Relaxed structures from a DFT study of AlH(Me-amd) adsorbed on Al/Sc-terminated Al3Sc(111)

They can include metastable forms and reference structures, such as a clean host or a free molecule. Learned potentials proposed many of the starting structures, and made any amorphous part.

A slab (Al49C4H10N2Sc16), relaxed in rev-vdW-DF2 with the first 32 atoms held:
81
Lattice="11.5808 0 0 -5.7904 10.0292 0 0 0 27.5" pbc="T T F"
Sc 0 0 6
Al 2.895 0 6
Sc 5.79 0 6
Al 8.686 0 6
Al -1.448 2.507 6
Al 1.448 2.507 6
Al 4.343 2.507 6
Al 7.238 2.507 6
Sc -2.895 5.015 6
Al 0 5.015 6
Sc 2.895 5.015 6
Al 5.79 5.015 6
Al -4.343 7.522 6
Al -1.448 7.522 6
Al 1.448 7.522 6
Al 4.343 7.522 6
Al 1.448 0.836 8.364
Al 4.343 0.836 8.364
Al 7.238 0.836 8.364
Al 10.133 0.836 8.364
Sc 0 3.343 8.364
Al 2.895 3.343 8.364
Sc 5.79 3.343 8.364
Al 8.686 3.343 8.364
Al -1.448 5.85 8.364
Al 1.448 5.85 8.364
Al 4.343 5.85 8.364
Al 7.238 5.85 8.364
Sc -2.895 8.358 8.364
Al 0 8.358 8.364
Sc 2.895 8.358 8.364
Al 5.79 8.358 8.364
Sc 2.892 1.676 10.722
Sc 8.683 1.678 10.724
Al -2.907 6.71 10.746
Sc -0.002 6.69 10.71
Al 2.901 6.707 10.744
Sc 5.786 6.686 10.718
Al -0.002 1.709 10.772
Al 5.787 1.69 10.772
Al -1.425 4.171 10.766
Al 1.415 4.167 10.768
Al 4.366 4.163 10.765
Al 7.204 4.162 10.773
Al -4.322 9.182 10.769
Al -1.48 9.181 10.782
Al 1.47 9.184 10.78
Al 4.308 9.179 10.776
Sc -2.899 5.023 13.047
Sc 2.894 5.023 13.047
Sc -0.004 0.007 13.058
Sc 5.788 0.006 13.117
Al 4.356 2.548 13.23
Al 7.228 2.538 13.248
Al -0.006 5.023 13.236
Al -4.331 7.545 13.228
Al -1.489 7.518 13.182
Al 1.489 7.526 13.174
Al 4.333 7.534 13.238
Al -2.921 10.018 13.244
Al -1.431 2.537 13.265
Al 1.43 2.527 13.269
Al 5.782 5.001 13.255
Al 2.905 10.02 13.251
H 5.785 0.079 15.19
Al 0.027 8.451 15.363
H -3.107 7.691 16.38
H 3.18 7.838 16.406
H -2.53 6.044 16.708
N -1.059 7.584 16.705
N 1.137 7.638 16.717
H 2.681 6.171 16.76
C -2.396 7.107 16.979
C 2.493 7.231 17.01
C 0.049 7.069 17.255
H 0.103 4.994 17.7
H -2.667 7.231 18.042
H 2.748 7.387 18.073
C 0.071 5.953 18.245
H -0.831 5.953 18.869
H 0.961 6.004 18.886

A slab (Al49C4H10N2Sc16), relaxed in rev-vdW-DF2 with the first 32 atoms held:
81
Lattice="11.5808 0 0 -5.7904 10.0292 0 0 0 27.5" pbc="T T F"
Sc 0 0 6
Al 2.895 0 6
Sc 5.79 0 6
Al 8.686 0 6
Al -1.448 2.507 6
Al 1.448 2.507 6
Al 4.343 2.507 6
Al 7.238 2.507 6
Sc -2.895 5.015 6
Al 0 5.015 6
Sc 2.895 5.015 6
Al 5.79 5.015 6
Al -4.343 7.522 6
Al -1.448 7.522 6
Al 1.448 7.522 6
Al 4.343 7.522 6
Al 1.448 0.836 8.364
Al 4.343 0.836 8.364
Al 7.238 0.836 8.364
Al 10.133 0.836 8.364
Sc 0 3.343 8.364
Al 2.895 3.343 8.364
Sc 5.79 3.343 8.364
Al 8.686 3.343 8.364
Al -1.448 5.85 8.364
Al 1.448 5.85 8.364
Al 4.343 5.85 8.364
Al 7.238 5.85 8.364
Sc -2.895 8.358 8.364
Al 0 8.358 8.364
Sc 2.895 8.358 8.364
Al 5.79 8.358 8.364
Sc 2.888 1.672 10.724
Sc 8.682 1.677 10.719
Sc -0.007 6.687 10.721
Sc 5.785 6.686 10.711
Al 4.317 9.197 10.742
Al -0.003 1.711 10.772
Al 5.784 1.71 10.776
Al -1.426 4.168 10.767
Al 1.428 4.173 10.771
Al 4.362 4.165 10.777
Al 7.218 4.164 10.75
Al -2.902 6.72 10.769
Al 2.889 6.721 10.781
Al -4.324 9.178 10.766
Al -1.483 9.176 10.772
Al 1.466 9.182 10.768
Sc 11.572 0.001 13.047
Sc 5.782 0 13.058
Sc 2.889 5.012 13.112
Sc 8.674 5.013 13.051
Al 1.414 2.501 13.246
Al 4.359 2.506 13.246
Al 7.221 2.511 13.249
Al -0.029 4.984 13.229
Al 5.797 4.981 13.19
Al 1.439 7.547 13.242
Al 7.226 7.525 13.235
Al 4.325 7.57 13.167
Al 2.881 10.009 13.224
Al -1.441 2.522 13.257
Al -1.476 7.528 13.268
Al -2.913 10.001 13.264
H 2.834 4.947 15.18
Al 4.151 5.952 15.362
H 6.692 3.98 16.396
H 2.628 8.777 16.403
N 5.487 5.64 16.716
N 4.071 7.32 16.726
H 7.608 5.454 16.779
H 4.22 9.444 16.812
C 6.686 4.89 17.012
C 3.516 8.621 17.029
C 5.18 6.819 17.282
H 6.867 7.996 17.812
H 6.728 4.583 18.071
H 3.203 8.699 18.085
C 6.017 7.502 18.312
H 5.447 8.267 18.852
H 6.431 6.779 19.026

A slab (Al49C4H10N2Sc16), relaxed in rev-vdW-DF2 with the first 32 atoms held:
81
Lattice="11.5808 0 0 -5.7904 10.0292 0 0 0 27.5" pbc="T T F"
Sc 0 0 6
Al 2.895 0 6
Sc 5.79 0 6
Al 8.686 0 6
Al -1.448 2.507 6
Al 1.448 2.507 6
Al 4.343 2.507 6
Al 7.238 2.507 6
Sc -2.895 5.015 6
Al 0 5.015 6
Sc 2.895 5.015 6
Al 5.79 5.015 6
Al -4.343 7.522 6
Al -1.448 7.522 6
Al 1.448 7.522 6
Al 4.343 7.522 6
Al 1.448 0.836 8.364
Al 4.343 0.836 8.364
Al 7.238 0.836 8.364
Al 10.133 0.836 8.364
Sc 0 3.343 8.364
Al 2.895 3.343 8.364
Sc 5.79 3.343 8.364
Al 8.686 3.343 8.364
Al -1.448 5.85 8.364
Al 1.448 5.85 8.364
Al 4.343 5.85 8.364
Al 7.238 5.85 8.364
Sc -2.895 8.358 8.364
Al 0 8.358 8.364
Sc 2.895 8.358 8.364
Al 5.79 8.358 8.364
Al 0.008 1.691 10.742
Sc 2.891 1.671 10.719
Sc 8.684 1.677 10.712
Sc -0.002 6.693 10.722
Sc 5.787 6.691 10.722
Al 5.78 1.698 10.751
Al -1.424 4.17 10.78
Al 1.414 4.165 10.775
Al 4.364 4.168 10.768
Al 7.206 4.166 10.78
Al -2.898 6.706 10.771
Al 2.893 6.725 10.772
Al -4.319 9.178 10.765
Al -1.48 9.177 10.773
Al 1.47 9.186 10.767
Al 4.311 9.182 10.768
Sc 0 0.007 13.048
Sc 5.788 0.01 13.05
Sc -2.898 5.021 13.113
Sc 2.892 5.022 13.057
Al 8.681 0.009 13.237
Al -1.401 2.507 13.169
Al 1.44 2.519 13.238
Al 4.355 2.531 13.234
Al 7.202 2.508 13.195
Al 0.009 5.01 13.249
Al 5.764 5.001 13.241
Al -4.329 7.563 13.229
Al -1.457 7.551 13.246
Al 4.325 7.541 13.268
Al 1.465 7.552 13.264
Al -2.903 10.016 13.256
H -2.923 5.1 15.178
Al 8.847 3.454 15.365
H 5.833 2.304 16.366
H 0.457 3.298 16.443
N 7.868 2.5 16.727
N -1.543 2.841 16.757
H 6.611 0.787 16.867
H 0.188 1.61 16.923
C 6.598 1.88 17.031
C -0.149 2.649 17.09
C 9.025 2.174 17.323
H 9.24 0.15 17.939
H 6.285 2.071 18.072
H 0.065 2.921 18.138
C 9.164 1.15 18.4
H 10.069 1.316 18.997
H 8.287 1.145 19.059

A slab (Al49C4H10N2Sc16), relaxed in rev-vdW-DF2 with the first 32 atoms held:
81
Lattice="11.5808 0 0 -5.7904 10.0292 0 0 0 27.5" pbc="T T F"
Sc 0 0 6
Al 2.895 0 6
Sc 5.79 0 6
Al 8.686 0 6
Al -1.448 2.507 6
Al 1.448 2.507 6
Al 4.343 2.507 6
Al 7.238 2.507 6
Sc -2.895 5.015 6
Al 0 5.015 6
Sc 2.895 5.015 6
Al 5.79 5.015 6
Al -4.343 7.522 6
Al -1.448 7.522 6
Al 1.448 7.522 6
Al 4.343 7.522 6
Al 1.448 0.836 8.364
Al 4.343 0.836 8.364
Al 7.238 0.836 8.364
Al 10.133 0.836 8.364
Sc 0 3.343 8.364
Al 2.895 3.343 8.364
Sc 5.79 3.343 8.364
Al 8.686 3.343 8.364
Al -1.448 5.85 8.364
Al 1.448 5.85 8.364
Al 4.343 5.85 8.364
Al 7.238 5.85 8.364
Sc -2.895 8.358 8.364
Al 0 8.358 8.364
Sc 2.895 8.358 8.364
Al 5.79 8.358 8.364
Al -0.013 1.694 10.745
Sc 2.893 1.675 10.711
Al 5.796 1.693 10.745
Sc 8.681 1.671 10.718
Sc -0.003 6.691 10.722
Sc 5.787 6.692 10.724
Al -1.427 4.168 10.769
Al 1.415 4.166 10.783
Al 4.364 4.169 10.778
Al 7.203 4.164 10.776
Al -2.897 6.724 10.772
Al 2.892 6.704 10.772
Al -4.32 9.185 10.766
Al -1.48 9.181 10.768
Al 1.471 9.178 10.766
Al 4.309 9.176 10.773
Sc -0.004 0.007 13.047
Sc 5.789 0.008 13.048
Sc -2.898 5.021 13.059
Sc 2.895 5.019 13.117
Al 2.889 0.008 13.236
Al -1.435 2.529 13.228
Al 1.404 2.501 13.181
Al 4.383 2.513 13.177
Al 7.229 2.519 13.239
Al -0.025 5.005 13.244
Al 5.801 5.003 13.249
Al 1.461 7.561 13.229
Al 4.333 7.552 13.248
Al -1.465 7.542 13.269
Al -4.326 7.55 13.264
Al 2.887 10.015 13.255
H 2.908 5.091 15.189
Al 2.864 3.434 15.364
H 5.981 2.605 16.374
H -0.3 2.907 16.42
N 3.932 2.551 16.707
N 1.738 2.658 16.729
H 5.369 0.979 16.75
H 0.156 1.232 16.791
C 5.259 2.053 16.991
C 0.373 2.289 17.03
C 2.814 2.073 17.271
H 2.78 0.006 17.763
H 5.535 2.199 18.05
H 0.123 2.464 18.091
C 2.776 0.978 18.286
H 1.866 1.028 18.896
H 3.658 1.008 18.937

A slab (Al49C4H10N2Sc16), relaxed in rev-vdW-DF2 with the first 32 atoms held:
81
Lattice="11.5808 0 0 -5.7904 10.0292 0 0 0 27.5" pbc="T T F"
Sc 0 0 6
Al 2.895 0 6
Sc 5.79 0 6
Al 8.686 0 6
Al -1.448 2.507 6
Al 1.448 2.507 6
Al 4.343 2.507 6
Al 7.238 2.507 6
Sc -2.895 5.015 6
Al 0 5.015 6
Sc 2.895 5.015 6
Al 5.79 5.015 6
Al -4.343 7.522 6
Al -1.448 7.522 6
Al 1.448 7.522 6
Al 4.343 7.522 6
Al 1.448 0.836 8.364
Al 4.343 0.836 8.364
Al 7.238 0.836 8.364
Al 10.133 0.836 8.364
Sc 0 3.343 8.364
Al 2.895 3.343 8.364
Sc 5.79 3.343 8.364
Al 8.686 3.343 8.364
Al -1.448 5.85 8.364
Al 1.448 5.85 8.364
Al 4.343 5.85 8.364
Al 7.238 5.85 8.364
Sc -2.895 8.358 8.364
Al 0 8.358 8.364
Sc 2.895 8.358 8.364
Al 5.79 8.358 8.364
Sc 2.892 1.673 10.711
Sc 8.684 1.672 10.725
Al 4.356 4.181 10.741
Sc -0.001 6.688 10.725
Sc 5.783 6.691 10.718
Al -4.336 9.181 10.743
Al 0 1.705 10.768
Al 5.788 1.707 10.783
Al -1.424 4.165 10.767
Al 1.418 4.162 10.768
Al 7.207 4.164 10.772
Al -2.898 6.721 10.773
Al 2.888 6.728 10.772
Al -1.48 9.178 10.782
Al 1.455 9.19 10.769
Al 4.304 9.18 10.772
Sc 2.898 5.014 13.046
Sc -5.787 10.027 13.047
Sc -2.893 5.013 13.057
Sc 0.001 10.028 13.118
Al 1.456 2.503 13.245
Al 4.358 2.55 13.173
Al 5.788 4.992 13.225
Al -4.324 7.535 13.229
Al 1.484 7.525 13.236
Al -2.919 9.996 13.18
Al 2.91 9.997 13.236
Al -1.42 2.52 13.261
Al 7.243 2.528 13.262
Al 0.002 4.985 13.261
Al -1.466 7.509 13.262
Al 4.336 7.526 13.272
H 0.06 9.982 15.189
Al 4.448 0.838 15.361
H 5.619 3.83 16.409
H -3.648 8.618 16.387
N 3.146 0.378 16.711
N 4.36 2.208 16.721
H -4.732 9.979 16.747
H 3.946 4.297 16.776
C 4.743 3.57 17.017
C -3.754 9.525 16.996
C 3.307 1.586 17.268
H 1.573 2.714 17.752
H 5.018 3.698 18.079
H -3.776 9.22 18.057
C 2.388 2.189 18.279
H 1.934 1.419 18.914
H 2.909 2.922 18.906
